Relaxed crystal structures

CsCuTe (Cmcm), relaxed in PBE:
{"group": "Cmcm", "cell": {"a": 7.825, "b": 8.935, "c": 7.347}, "sites": [["Cs", "4c", 0, 0.6451, 0.25], ["Cu", "4a", 0, 0, 0], ["Te", "4c", 0, 0.1828, 0.25]]}

KCuTe (Cmcm), relaxed in PBE:
{"group": "Cmcm", "cell": {"a": 7.08, "b": 8.496, "c": 6.934}, "sites": [["K", "4c", 0, 0.6461, 0.25], ["Cu", "4a", 0, 0, 0], ["Te", "4c", 0, 0.2051, 0.25]]}
